Relaxed surfaces of Nb5WOs2 (P-4m2)

Miller indices refer to the conventional cell with roughly a = 5.1 Å, c = 5.1 Å. A slab's termination, or an adsorbate's site, needn't be the most stable one. Unless it was free, the lattice is the bulk crystal's, which may come from another functional.

A (001) slab (15 Nb, 6 Os and 3 W atoms), relaxed in r2SCAN with the first 8 atoms held:
24
Lattice="5.111 0 0 0 5.111 0 0 0 28.9064" pbc="T T F"
Nb 1.283 0 12.526
Nb 3.828 0 12.526
Os 0 2.556 12.551
W 2.556 2.556 13.813
Os 2.556 0 15.075
Nb 0 1.283 15.1
Nb 0 3.828 15.1
Nb 2.556 2.556 16.381
Nb 1.241 0 7.508
Nb 3.87 0 7.508
Os 0 2.556 7.657
W 2.556 2.556 8.528
Os 2.556 0 9.933
Nb 0 1.282 10.005
Nb 0 3.829 10.005
Nb 2.556 2.556 11.232
Nb 1.282 0 17.666
Nb 3.829 0 17.666
Os 0 2.556 17.67
W 2.556 2.556 18.971
Os 2.556 0 20.202
Nb 0 1.284 20.193
Nb 0 3.827 20.193
Nb 2.556 2.556 21.393

A (001) slab (30 Nb, 12 Os and 6 W atoms), relaxed in r2SCAN with the first 18 atoms held:
48
Lattice="5.111 0 0 0 10.222 0 0 0 30.1873" pbc="T T F"
Nb 2.556 2.556 12.526
Nb 2.556 7.667 12.526
Os 2.556 0 13.832
Nb 0 1.283 13.807
Nb 0 3.828 13.807
Os 2.556 5.111 13.832
Nb 0 6.394 13.807
Nb 0 8.939 13.807
W 2.556 2.556 15.094
W 2.556 7.667 15.094
Nb 1.283 0 16.381
Nb 3.828 0 16.381
Os 0 2.556 16.356
Nb 1.283 5.111 16.381
Nb 3.828 5.111 16.381
Os 0 7.667 16.356
Nb 2.556 2.556 17.662
Nb 2.556 7.667 17.662
Nb 2.556 7.667 7.546
Nb 0 6.396 8.733
Nb 0 8.937 8.733
Nb 0 1.241 8.765
Nb 0 3.87 8.765
Os 2.556 5.159 8.851
Os 2.556 10.174 8.851
W 2.556 2.556 9.749
W 2.556 7.667 9.967
Os 0 2.556 11.202
Os 0 7.667 11.234
Nb 1.283 0.019 11.269
Nb 3.828 0.019 11.269
Nb 1.283 5.092 11.269
Nb 3.828 5.092 11.269
Nb 0 1.285 18.922
Nb 0 3.826 18.922
Nb 0 6.39 18.939
Nb 0 8.943 18.939
Os 2.556 0.011 18.954
Os 2.556 5.1 18.954
W 2.556 2.556 20.231
W 2.556 7.667 20.382
Os 0 7.667 21.273
Nb 1.27 0.032 21.434
Nb 3.841 0.032 21.434
Nb 1.27 5.079 21.434
Nb 3.841 5.079 21.434
Os 0 2.556 21.482
Nb 2.556 2.556 22.664

A (100) slab (15 Nb, 6 Os and 3 W atoms), relaxed in r2SCAN with the first 8 atoms held:
24
Lattice="5.111 0 0 0 5.1358 0 0 0 28.8304" pbc="T T F"
Nb 0 1.281 12.501
Nb 2.556 0 13.774
W 2.556 2.568 13.774
Os 0 3.83 13.774
Nb 0 1.281 15.047
Os 2.556 1.306 16.329
Nb 1.283 3.855 16.329
Nb 3.828 3.855 16.329
Nb 0 1.593 7.481
Nb 2.556 0.014 8.674
Os 0 3.901 8.68
W 2.556 2.565 8.787
Nb 0 1.293 9.902
Os 2.556 1.314 11.237
Nb 1.285 3.868 11.221
Nb 3.826 3.868 11.221
Nb 0 1.285 17.634
W 2.556 2.561 18.838
Nb 2.556 5.135 18.839
Os 0 3.826 18.899
Nb 0 1.273 20.336
Os 2.556 1.295 21.184
Nb 1.34 3.843 21.319
Nb 3.771 3.843 21.319

A (110) slab (30 Nb, 12 Os and 6 W atoms), relaxed in r2SCAN:
48
Lattice="5.1358 0 0 0 14.4561 0 0 0 25.6221" pbc="T T F"
Nb 5.135 14.432 7.511
W 2.577 14.433 7.848
Nb 3.824 2.748 8.312
Nb 1.274 4.339 8.351
Nb 3.863 10.13 8.4
Nb 1.317 11.674 8.362
Os 1.226 1.862 9.156
Os 3.912 12.577 9.195
Os 3.82 5.19 9.286
Os 1.309 9.27 9.34
Nb 1.277 6.26 9.978
Nb 3.861 8.22 10.005
Nb 3.844 0.938 10.138
Nb 1.286 13.491 10.165
Nb 0 3.601 11.021
W 2.574 3.588 11.011
Nb 0 10.854 11.108
W 2.566 10.87 11.103
Nb 3.849 6.366 11.801
Nb 1.294 8.107 11.836
Nb 1.277 0.887 11.934
Nb 3.85 13.548 11.964
Os 1.305 5.423 12.727
Os 3.82 1.807 12.811
Os 3.833 9.035 12.811
Os 1.305 12.647 12.895
Nb 1.277 2.727 13.688
Nb 3.85 4.522 13.658
Nb 1.294 9.963 13.786
Nb 3.849 11.704 13.821
Nb 0 7.216 14.514
W 2.566 7.2 14.519
Nb 0 0.013 14.601
W 2.574 0.026 14.611
Nb 3.844 2.676 15.484
Nb 1.286 4.579 15.457
Nb 3.861 9.85 15.617
Nb 1.277 11.81 15.644
Os 1.309 8.8 16.283
Os 3.82 12.881 16.336
Os 3.912 5.493 16.427
Os 1.226 1.752 16.466
Nb 3.863 7.94 17.222
Nb 3.824 0.866 17.31
Nb 1.317 6.396 17.26
Nb 1.274 13.732 17.272
W 2.577 3.637 17.774
Nb 5.135 3.638 18.111

A (210) slab (50 Nb, 20 Os and 10 W atoms), relaxed in r2SCAN:
80
Lattice="5.1358 0 0 0 22.8571 0 0 0 26.2085" pbc="T T F"
Os 3.711 0.96 7.734
Nb 3.82 5.833 8.1
Nb 3.907 17.29 8.101
Nb 1.264 1.737 8.436
Nb 1.279 7.325 8.51
Nb 1.349 12.949 8.513
Nb 1.351 18.817 8.544
Nb 5.041 10.23 8.558
Os 1.277 4.625 8.685
Os 1.348 16.142 8.703
Nb 0.051 21.714 8.673
W 2.428 10.22 8.838
W 2.599 21.738 8.84
Nb 3.84 3.536 9.075
Nb 3.886 15.025 9.062
Os 3.85 7.958 9.569
Os 3.881 19.427 9.634
Nb 3.879 12.605 10.097
Nb 3.849 1.206 10.244
Nb 1.304 14.246 10.702
Nb 1.273 2.811 10.826
Nb 1.253 8.49 10.806
Os 1.287 11.411 10.823
Nb 1.305 19.97 10.834
Os 1.292 0.007 10.92
W 2.555 5.715 10.854
Nb 5.125 5.701 10.853
Nb 0.025 17.17 10.851
W 2.59 17.176 10.853
Nb 3.87 10.306 11.388
Nb 3.876 21.764 11.488
Os 3.843 14.841 11.884
Os 3.817 3.444 11.961
Nb 3.826 7.994 12.531
Nb 3.876 19.437 12.564
W 2.573 12.56 13.03
Nb 5.131 12.564 13.035
Nb 1.301 15.422 13.031
Nb 1.27 3.992 13.117
Os 1.279 6.857 13.104
Nb 1.27 9.722 13.091
Os 1.329 18.286 13.104
W 2.573 1.154 13.178
Nb 5.131 1.15 13.174
Nb 1.301 21.15 13.177
Nb 3.876 17.135 13.644
Nb 3.826 5.72 13.677
Os 3.817 10.27 14.248
Os 3.843 21.73 14.325
Nb 3.876 14.808 14.721
Nb 3.87 3.408 14.821
Os 1.292 13.707 15.288
Os 1.287 2.303 15.386
Nb 1.253 5.224 15.402
W 2.555 7.999 15.354
Nb 5.125 8.013 15.356
Nb 1.273 10.904 15.382
Nb 1.305 16.602 15.375
Nb 0.025 19.401 15.358
W 2.59 19.395 15.356
Nb 1.304 22.325 15.507
Nb 3.849 12.508 15.964
Nb 3.879 1.109 16.111
Os 3.85 5.757 16.64
Os 3.881 17.144 16.574
Nb 3.84 10.178 17.133
Nb 3.886 21.547 17.146
W 2.428 3.494 17.37
W 2.599 14.833 17.368
Os 1.277 9.089 17.524
Nb 0.051 14.857 17.536
Os 1.348 20.429 17.506
Nb 1.349 0.766 17.695
Nb 5.041 3.485 17.65
Nb 1.279 6.389 17.699
Nb 1.351 17.754 17.665
Nb 1.264 11.977 17.772
Nb 3.82 7.881 18.109
Nb 3.907 19.282 18.107
Os 3.711 12.755 18.475

A (111) slab (20 Nb, 8 Os and 4 W atoms), relaxed in r2SCAN with the first 12 atoms held:
32
Lattice="7.228 0 0 3.614 6.2799 0 0 0 25.8518" pbc="T T F"
Os 5.421 2.148 11.098
Nb 3.614 0.04 11.824
Nb 8.135 1.61 11.82
Nb 4.521 4.751 11.829
Os 9.035 4.212 12.551
Nb 6.321 0.566 13.303
W 3.614 2.14 13.302
Nb 6.321 3.715 13.301
Os 1.807 0.068 14.054
Nb 8.135 2.671 14.785
Nb 3.614 4.24 14.78
Nb 8.135 5.81 14.775
Nb 2.387 1.749 7.477
Nb 6.612 4.938 7.476
W 3.735 5.942 7.728
Os 9.012 4.203 8.229
Nb 4.419 0.599 8.844
Nb 4.596 3.707 8.795
Nb 7.199 2.062 8.89
Os 1.836 0.015 9.663
Nb 2.724 2.653 10.349
W 7.204 4.203 10.355
Nb 9.905 5.808 10.354
Os 5.417 2.142 15.534
W 7.22 0.196 16.278
Nb 2.821 1.558 16.3
Nb 6.214 4.717 16.285
Os 9.04 4.243 16.822
Nb 4.737 0.284 17.722
Nb 7.403 2.375 17.718
Nb 4.188 3.781 17.714
Os 1.76 0.073 18.087

A (101) slab (30 Nb, 12 Os and 6 W atoms), relaxed in r2SCAN with the first 20 atoms held:
48
Lattice="5.111 0 0 0 14.4912 0 0 0 25.6482" pbc="T T F"
Nb 1.283 6.373 11.013
Nb 3.828 6.373 11.013
Nb 1.283 13.618 11.013
Nb 3.828 13.618 11.013
Nb 0 1.848 11.911
W 2.556 3.658 11.916
Nb 0 9.093 11.911
W 2.556 10.903 11.916
Os 2.556 0.961 12.837
Os 0 4.552 12.806
Os 2.556 8.206 12.837
Os 0 11.798 12.806
Nb 0 0.038 13.729
Nb 2.556 5.478 13.728
Nb 0 7.284 13.729
Nb 2.556 12.724 13.728
Nb 1.283 2.767 14.635
Nb 3.828 2.767 14.635
Nb 1.283 10.013 14.635
Nb 3.828 10.013 14.635
Nb 1.3 2.66 7.569
Nb 3.811 2.66 7.569
Nb 0 5.519 8.25
Nb 0 12.869 8.319
W 2.556 14.447 8.422
W 2.556 7.026 8.539
Os 0 0.843 9.12
Os 2.556 4.586 9.102
Os 0 7.973 9.225
Os 2.556 11.99 9.272
Nb 2.556 9.149 10.045
Nb 0 10.893 10.016
Nb 0 3.673 10.108
Nb 2.556 1.837 10.159
W 2.556 0.107 15.514
Nb 0 12.708 15.532
Nb 0 5.506 15.603
W 2.556 7.319 15.554
Os 2.556 4.484 16.322
Os 0 8.349 16.36
Os 0 1.022 16.496
Os 2.556 11.752 16.492
Nb 2.556 1.918 17.331
Nb 0 3.525 17.274
Nb 2.556 9.171 17.267
Nb 0 10.835 17.317
Nb 1.305 13.659 18.036
Nb 3.806 13.659 18.036

A (102) slab (25 Nb, 10 Os and 5 W atoms), relaxed in r2SCAN with the first 16 atoms held:
40
Lattice="5.111 0 0 0 11.4396 0 0 0 25.6644" pbc="T T F"
Nb 0 1.735 10.836
Os 0 6.309 11.391
Nb 0 10.899 11.979
W 2.556 1.175 12.558
Nb 1.283 4.036 12.56
Nb 3.828 4.036 12.56
Nb 2.556 6.895 12.558
Os 2.556 9.765 12.577
Nb 0 8.607 13.131
Os 0 1.742 13.685
Nb 0 6.332 14.274
Nb 2.556 2.328 14.852
Os 2.556 5.198 14.872
W 2.556 8.048 14.852
Nb 1.283 10.909 14.855
Nb 3.828 10.909 14.855
Nb 0 8.751 7.517
Nb 2.556 4.71 7.976
Nb 1.306 1.671 8.109
Nb 3.805 1.671 8.109
Os 2.556 7.509 8.106
W 2.556 10.172 8.093
Nb 0 6.439 8.523
Os 0 10.845 9.007
Nb 0 4.086 9.605
Os 2.556 2.882 10.258
W 2.556 5.688 10.253
Nb 1.282 8.586 10.313
Nb 3.829 8.586 10.313
Nb 2.556 11.425 10.308
Nb 0 3.981 15.462
Os 0 8.636 16.076
Nb 0 1.638 16.627
Nb 1.281 6.308 17.047
Nb 3.83 6.308 17.047
Os 2.556 0.644 17.06
Nb 2.556 9.204 17.122
W 2.556 3.402 17.193
Nb 0 10.742 17.611
Os 0 4.021 17.968

A (201) slab (25 Nb, 10 Os and 5 W atoms), relaxed in r2SCAN with the first 16 atoms held:
40
Lattice="5.111 0 0 0 11.4729 0 0 0 25.6574" pbc="T T F"
Nb 2.556 8.058 10.822
Os 2.556 3.49 11.404
W 2.556 10.357 11.966
Os 0 0.013 12.528
Nb 0 2.896 12.541
Nb 1.283 5.772 12.539
Nb 3.828 5.772 12.539
Nb 0 8.637 12.532
Nb 2.556 1.183 13.11
Os 2.556 8.088 13.692
W 2.556 3.482 14.254
Nb 0 1.762 14.82
Os 0 4.611 14.816
Nb 0 7.494 14.829
Nb 1.283 10.37 14.827
Nb 3.828 10.37 14.827
W 2.556 1.034 7.735
Nb 0 11.009 7.91
Nb 0 5.219 7.993
Os 0 2.224 8.104
Nb 1.264 8.013 8.1
Nb 3.847 8.013 8.1
Nb 2.556 3.399 8.56
Os 2.556 10.346 8.993
W 2.556 5.734 9.612
Nb 0 4.075 10.214
Nb 1.274 1.159 10.311
Nb 3.837 1.159 10.311
Os 0 6.905 10.271
Nb 0 9.816 10.254
Nb 2.556 5.832 15.423
Os 2.556 1.171 16.046
W 2.556 8.199 16.552
Nb 1.287 3.529 16.998
Nb 3.824 3.529 16.998
Os 0 9.254 17.018
Nb 0 0.579 17.104
Nb 0 6.461 17.227
Nb 2.556 10.47 17.593
Os 2.556 5.857 17.933

A (211) slab (25 Nb, 10 Os and 5 W atoms), relaxed in r2SCAN with the first 12 atoms held:
40
Lattice="7.2456 0 0 -0.035 8.8668 0 0 0 24.181" pbc="T T F"
W 3.623 4.419 10.523
Nb 1.793 8.848 10.526
Nb 5.443 2.939 11.567
Nb -0.003 7.373 11.566
Os 2.715 2.212 12.08
Nb 0.908 4.415 12.084
Os 2.728 6.62 12.098
Nb 4.513 8.854 12.092
W 0.018 1.459 12.611
Nb 5.433 5.888 12.615
Nb 3.637 4.413 13.655
Nb 1.803 8.845 13.655
Nb 5.229 8.861 7.511
Nb 0.194 4.626 7.595
Nb 0.97 1.195 7.832
Nb 4.42 5.703 7.862
Os 2.714 8.039 8.131
Os 2.672 3.651 8.181
Nb 5.574 2.962 8.443
W 7.07 7.462 8.528
Nb 3.679 1.502 9.465
Nb 1.772 5.952 9.49
Os 6.351 0.709 10.019
Nb 0.907 2.86 9.979
Os 6.328 5.136 10.003
Nb 4.516 7.289 9.985
Nb 4.57 1.535 14.184
Os 6.378 3.658 14.153
Nb 0.912 5.986 14.197
Os 6.33 8.132 14.177
Nb 1.802 2.845 14.746
W 3.657 7.33 14.688
Nb 5.545 5.868 15.71
Nb 7.13 1.341 15.768
Os 2.69 5.232 16.024
Os 2.805 0.719 16.057
Nb 4.461 3.112 16.337
W 0.185 4.266 16.389
Nb 1.059 7.565 16.357
Nb 5.13 8.723 16.672

A (221) slab (35 Nb, 14 Os and 7 W atoms), relaxed in r2SCAN with the first 20 atoms held:
56
Lattice="7.228 0 0 3.614 10.8888 0 0 0 26.2932" pbc="T T F"
Nb 8.135 3.955 11.221
Os 9.035 6.658 11.218
Nb 9.935 9.397 11.228
Nb 3.614 2.446 11.651
Nb 0.907 0.936 12.082
Nb 6.321 6.383 12.075
Os 5.421 9.122 12.085
W 3.614 4.868 12.504
Os 5.421 0.614 12.923
Nb 6.321 3.353 12.932
Nb 8.135 8.8 12.926
Nb 3.614 7.29 13.356
Nb 2.707 0.339 13.78
Os 1.807 3.078 13.789
Nb 8.135 5.781 13.786
W 3.614 9.713 14.208
Nb 4.521 2.755 14.63
Os 5.421 5.459 14.627
Nb 6.321 8.198 14.637
Nb 7.228 1.246 15.061
W 7.287 0.938 7.905
Nb 4.8 5.266 7.869
Nb 6.641 10.541 7.867
Os 5.327 7.814 8.157
Nb 7.204 3.578 8.327
Nb 9.736 7.804 8.55
Nb 4.326 2.272 8.621
Os 8.984 10.341 8.806
W 7.22 5.965 9.24
Os 1.871 1.84 9.5
Nb 2.767 4.628 9.507
Nb 4.599 9.969 9.481
Nb 7.239 8.433 9.964
Nb 6.266 1.574 10.377
Os 5.416 4.247 10.394
Nb 4.429 6.988 10.359
W 3.586 0.017 10.806
Nb 2.751 5.17 15.497
Os 9.048 7.908 15.493
Nb 8.168 10.613 15.476
W 7.212 3.721 15.866
Nb 2.65 2.122 16.347
Os 5.417 10.308 16.292
Nb 4.439 7.553 16.35
Nb 7.213 6.187 16.748
Os 5.506 1.824 17.145
Nb 10.018 9.908 17.22
Nb 4.626 4.489 17.263
W 7.25 8.702 17.502
Os 1.731 4.261 17.788
Nb 0.704 1.396 18.031
Nb 2.539 6.779 18.151
Nb 3.684 0.335 18.301
Os 5.319 6.705 18.546
Nb 6.68 4.039 18.771
Nb 4.953 9.27 18.806

A (212) slab (30 Nb, 12 Os and 6 W atoms), relaxed in r2SCAN with the first 20 atoms held:
48
Lattice="7.2456 0 0 -3.6053 10.845 0 0 0 24.606" pbc="T T F"
Nb 6.373 0.91 10.387
Nb 1.848 2.418 10.805
Os 0.961 5.137 10.825
Nb 0.038 7.843 10.811
Nb 2.767 9.355 11.237
Os 4.552 2.718 11.649
W 3.658 0.012 11.664
Nb -1.768 5.434 11.664
Nb 2.767 6.937 12.094
Os 0.961 0.319 12.532
Nb 0.038 3.026 12.518
Nb -1.758 8.446 12.512
Nb 2.767 4.538 12.944
Nb 5.478 0.617 13.371
W 0.053 6.039 13.371
Os 0.947 8.745 13.356
Nb 2.767 2.12 13.801
Nb 5.488 3.629 14.219
Os 4.601 6.347 14.239
Nb 3.678 9.053 14.226
Nb 5.796 1.09 7.505
Nb 3.927 6.58 7.513
Os 4.364 3.953 7.771
Nb -0.88 8.514 7.975
Nb 1.723 3.998 8.17
Os 0.852 1.453 8.447
W 3.472 9.443 8.385
Nb -0.852 5.882 8.723
Nb 3.742 1.744 9.038
Nb 1.892 7.136 9.075
Os 1.014 9.904 9.133
Nb -0.894 3.386 9.523
W 3.56 4.797 9.956
Os 4.577 7.511 9.971
Nb -1.788 10.237 9.961
Nb -0.804 10.465 14.654
W 0.171 1.224 15.066
Os 0.994 3.954 15.107
Nb 1.907 6.705 15.086
Nb -0.787 7.981 15.483
Os 4.551 1.565 15.787
Nb 3.51 4.357 15.974
Nb 1.814 9.932 16.028
Nb -0.848 5.524 16.317
Os -2.765 9.955 16.447
W 4.014 7.324 16.545
Nb 2.153 1.709 16.744
Nb -0.781 2.842 16.923

A (112) slab (25 Nb, 10 Os and 5 W atoms), relaxed in r2SCAN:
40
Lattice="7.228 0 0 0 8.8668 0 0 0 24.2008" pbc="T T F"
Nb 0.663 1.538 7.518
Nb 2.892 6.034 7.546
Nb 3.668 2.863 7.888
W 7.166 7.225 8.028
Os 5.508 0.685 8.149
Os 5.365 5.212 8.152
Nb 1.048 4.527 8.43
Nb 2.546 0.096 8.456
Nb 6.379 3.041 9.448
Nb 4.465 7.481 9.461
Os 1.809 2.242 10.009
W 3.613 4.389 9.976
Os 1.822 6.655 10.022
Nb 0.006 8.84 10.038
Nb 4.546 1.536 10.529
Nb 6.301 5.961 10.557
Nb 2.723 0.04 11.595
Nb 0.914 4.467 11.578
W 0.009 1.516 12.1
Os 5.425 3.724 12.074
Nb 3.61 5.949 12.1
Os 5.425 8.175 12.127
Nb 2.723 2.992 12.606
Nb 0.914 7.432 12.623
Nb 6.301 5.938 13.644
Nb 4.546 1.496 13.671
Os 1.809 0.79 14.192
Nb 0.006 3.058 14.163
Os 1.822 5.243 14.179
W 3.613 7.51 14.225
Nb 4.465 4.418 14.74
Nb 6.379 8.858 14.753
Nb 2.546 2.936 15.744
Nb 1.048 7.371 15.771
Os 5.365 6.687 16.048
Os 5.508 2.347 16.051
W 7.166 4.674 16.173
Nb 3.668 0.169 16.313
Nb 0.663 1.494 16.683
Nb 2.892 5.864 16.655
